Relaxed point defects in Mg2SeS (P-4m2)

Each is one defect in a periodic cell, named by the atoms that it adds and removes. Nearby atoms may have rearranged, and its site needn't be the most stable one. Unless it was free, the lattice is the bulk crystal's, which may come from another functional.

One interstitial Cu atom (CuMg24S12Se12, charge +3), relaxed in r2SCAN:
49
Lattice="-4.1056 -8.2113 -5.7972 4.1056 -8.2113 5.7972 -8.2113 4.1056 5.7972" pbc="T T T"
Mg -4.265 -6.13 -3.908
S -2.004 -10.267 -2.783
S -6.349 -6.117 -2.767
S -2.056 -6.147 -2.816
Mg -1.995 -12.408 -1.561
Mg -6.2 -8.221 -1.464
Mg -6.245 -3.997 -1.516
Mg -2.038 -8.223 -1.415
Mg -2.083 -4.07 -1.428
Se -4.015 -12.36 -0.027
Se -4.128 -8.175 0.008
Se -8.24 -8.137 0.05
Se -4.201 -4.055 -0.013
Se -8.509 -3.875 -0.023
Se -0.013 -4.061 0.059
Mg -4.064 -10.273 1.418
Mg -8.314 -6.084 1.535
Mg -4.089 -6.105 1.473
Mg -4.037 -2.047 1.543
Mg 0.114 -10.269 1.579
Mg -0.024 -6.174 1.552
Mg 0.099 -2.046 1.629
Mg -8.09 -2.046 1.837
S -6.151 -10.283 2.813
S -2.022 -10.302 2.795
S -6.196 -5.995 2.768
S -2.086 -6.189 2.904
S -1.991 -2.004 2.899
S -6.036 -2.038 2.993
Mg -6.241 -12.471 3.919
Mg -6.167 -8.078 3.892
Mg -2.01 -8.288 4.165
Mg 2.059 -8.15 4.236
Mg -1.967 -4.106 4.223
Mg -6.091 -4.097 4.319
Mg -6.169 0.001 4.341
Se -4.31 -8.465 5.728
Se -8.021 -12.09 5.839
Cu -6.181 -10.264 5.777
Se -7.953 -8.431 5.804
Se 0.007 -8.248 5.762
Se -4.014 -4.181 5.775
Se -8.147 -4.148 5.822
Mg -4.121 -2.076 7.234
Mg -4.208 -6.238 7.26
Mg -0.039 -6.201 7.259
S -2.129 -6.326 8.56
S -6.125 -2.071 8.641
S -6.103 -6.156 8.766

One interstitial Cu atom (CuMg24S12Se12, charge -1), relaxed in r2SCAN:
49
Lattice="-4.1056 -8.2113 -5.7972 4.1056 -8.2113 5.7972 -8.2113 4.1056 5.7972" pbc="T T T"
Cu -3.334 -8.22 -3.438
S -6.313 -6.005 -2.92
Mg -5.534 -8.223 -1.956
Mg -2.031 -12.284 -1.568
Mg -6.192 -4.087 -1.474
Mg -2.021 -4.12 -1.528
Mg -2.164 -8.216 -1.328
Se -7.985 -8.223 -0.163
Se -4.096 -12.277 -0.031
Se -0.016 -8.203 0.042
Se -8.242 -4.09 0.016
Se -4.096 -4.144 -0.017
Se -4.124 -8.207 0.27
Mg -8.143 -6.24 1.432
Mg -0.007 -10.28 1.528
Mg 0.011 -6.127 1.526
Mg -4.161 -2.08 1.486
Mg -8.211 -2.027 1.521
Mg -0.165 -14.32 1.559
Mg -4.093 -10.303 1.611
Mg -4.092 -6.113 1.626
Mg -0.148 -2.116 1.56
S -10.169 -6.187 2.818
S -6.17 -10.272 2.909
S -2.02 -10.272 2.937
S 2.031 -10.282 2.9
S -6.165 -6.122 2.937
S -2.007 -6.149 2.936
S -2.198 -2.23 2.873
S -10.223 -2.017 2.869
S -6.173 -2.049 2.893
Mg -6.147 -12.345 4.215
Mg 2.071 -8.186 4.203
Mg -6.154 -8.208 4.254
Mg -2.032 -8.21 4.263
Mg -6.194 -4.078 4.287
Mg -2.099 -4.134 4.333
Mg -6.035 -0.001 4.291
Se -8.211 -8.204 5.786
Se -4.094 -8.203 5.767
Se 0.031 -8.214 5.771
Se -4.153 -4.121 5.839
Se -8.157 -0.002 5.769
Mg -4.068 -1.974 7.246
Mg -4.136 -6.181 7.336
Mg -0.051 -6.136 7.267
S -2.068 -6.191 8.659
S -6.132 -2.012 8.65
Se -4.082 -4.107 11.473

One interstitial Cu atom (CuMg24S12Se12, atomic moments summing to 0.4 μB), loosely relaxed in r2SCAN:
49
Lattice="-4.1056 -8.2113 -5.7972 4.1056 -8.2113 5.7972 -8.2113 4.1056 5.7972" pbc="T T T"
S -2.147 -10.352 -2.896
S -6.183 -6.195 -2.894
S -2.145 -6.07 -2.9
Mg -6.117 -4.099 -1.613
Mg -2.126 -12.388 -1.492
Mg -6.161 -8.217 -1.483
Mg -2.006 -8.212 -1.54
Mg -2.126 -4.035 -1.496
Se -8.209 -4.1 -0.126
Se -0.037 -12.291 -0.016
Se -8.232 -8.165 0.027
Se -4.076 -8.211 -0.008
Se 0.001 -8.203 0.014
Se -4.158 -4.096 0.038
Se -0.053 -4.133 -0.001
Se -12.243 -4.115 0.056
Mg -0.071 -14.299 1.528
Mg -4.107 -10.247 1.541
Mg 0.004 -10.245 1.527
Mg -4.103 -6.169 1.531
Mg -0.013 -6.169 1.549
Mg -8.214 -6.103 1.574
Cu -10.145 -4.109 1.574
Mg -8.221 -2.099 1.57
Mg -0.089 -2.134 1.554
Mg -4.141 -2.044 1.552
S -6.19 -10.235 2.875
S -2.04 -10.225 2.891
S 2.049 -10.232 2.91
S -6.152 -6.174 2.904
S -2.06 -6.159 2.922
S 2.049 -6.193 2.913
S -2.1 -2.052 2.934
S -6.177 -2.03 2.922
Mg -6.157 -12.314 4.154
Mg -6.194 -4.107 4.246
Mg -6.174 -8.214 4.286
Mg -2.052 -8.204 4.3
Mg 2.06 -8.213 4.291
Mg -2.075 -4.112 4.296
Mg -6.187 0.006 4.308
Se -4.121 -8.253 5.815
Se 0.017 -8.208 5.819
Se -4.142 -4.106 5.794
Se -0.041 -4.111 5.854
Mg -4.141 -6.173 7.299
Mg -4.136 -2.039 7.301
Mg -0.036 -6.167 7.359
S -2.105 -6.19 8.69

One interstitial Cu atom (CuMg48S24Se24, charge +1), relaxed in r2SCAN:
97
Lattice="8.2113 0 -11.5945 4.1056 12.3169 -5.7972 8.2113 4.1056 11.5945" pbc="T T T"
Mg 10.254 8.201 -13.113
Mg 10.244 12.312 -13.106
Mg 14.364 12.316 -12.977
Se 12.327 8.23 -11.619
Se 12.281 12.316 -11.559
Mg 8.117 2.112 -10.072
Mg 8.205 6.16 -10.073
Mg 12.323 6.18 -10.083
Mg 8.21 10.256 -10.078
Mg 12.305 10.25 -10.051
Mg 16.421 14.374 -10.053
S 10.26 1.969 -8.747
S 6.159 6.15 -8.696
S 10.267 6.135 -8.711
S 10.248 10.257 -8.68
S 14.358 10.265 -8.693
S 14.365 14.368 -8.689
Mg 6.156 12.317 -7.409
Mg 6.146 4.11 -7.312
Mg 10.267 4.105 -7.325
Mg 6.159 8.198 -7.328
Mg 10.273 8.186 -7.326
Mg 14.368 8.21 -7.322
Mg 10.291 12.315 -7.345
Mg 14.36 12.314 -7.316
Se 8.22 4.082 -5.818
Se 12.31 4.083 -5.814
Se 8.215 8.185 -5.807
Se 12.314 8.201 -5.801
Se 4.135 12.316 -5.773
Se 8.175 12.316 -5.768
Se 12.295 12.316 -5.795
Se 16.416 12.318 -5.801
Mg 4.103 2.057 -4.28
Mg 8.202 2.063 -4.25
Mg 4.1 6.149 -4.277
Mg 8.223 6.132 -4.282
Mg 12.313 6.146 -4.289
Mg 4.016 10.201 -4.278
Mg 8.299 10.195 -4.277
Mg 12.332 10.254 -4.282
Mg 16.42 10.266 -4.281
Cu 6.154 12.314 -4.298
Mg 12.328 14.38 -4.281
Mg 16.4 14.363 -4.278
S 6.158 10.346 -2.95
S 6.142 2.054 -2.884
S 10.269 6.145 -2.907
S 6.162 6.175 -2.916
S 14.368 6.151 -2.901
S 10.289 10.257 -2.886
S 14.372 10.264 -2.903
S 10.286 14.374 -2.884
S 14.363 14.371 -2.896
S 18.447 14.366 -2.887
Mg 14.333 4.107 -1.553
Mg 2.052 4.116 -1.533
Mg 6.168 4.126 -1.531
Mg 10.266 4.104 -1.519
Mg 6.161 8.208 -1.533
Mg 10.273 8.19 -1.523
Mg 14.357 8.214 -1.537
Mg 10.279 12.315 -1.516
Mg 14.369 12.316 -1.528
Se 4.108 4.127 -0.013
Se 8.209 4.114 -0.005
Se 12.33 4.103 0.002
Se 8.202 8.229 -0.025
Se 12.319 8.203 -0.001
Se 16.42 8.217 -0.014
Se 8.238 12.314 0.026
Se 12.323 12.309 0.004
Se 16.42 12.312 0.001
Mg 4.19 2.12 1.522
Mg 8.201 6.171 1.509
Mg 12.289 6.158 1.523
Mg 8.205 10.251 1.54
Mg 12.314 10.254 1.524
Mg 12.311 14.365 1.513
S 6.154 6.164 2.887
S 10.246 6.16 2.894
S 14.338 6.154 2.914
S 10.261 10.257 2.897
S 10.271 14.371 2.908
S 14.367 14.357 2.895
Mg 6.165 4.124 4.276
Mg 10.254 4.109 4.271
Mg 10.255 8.207 4.272
Mg 10.249 12.305 4.266
Se 8.207 4.106 5.802
Se 12.304 4.104 5.805
Se 8.206 8.215 5.794
Se 12.308 8.209 5.796
Se 12.313 12.304 5.785
Mg 8.201 6.166 7.307
S 10.257 6.169 8.689
S 10.264 10.267 8.691
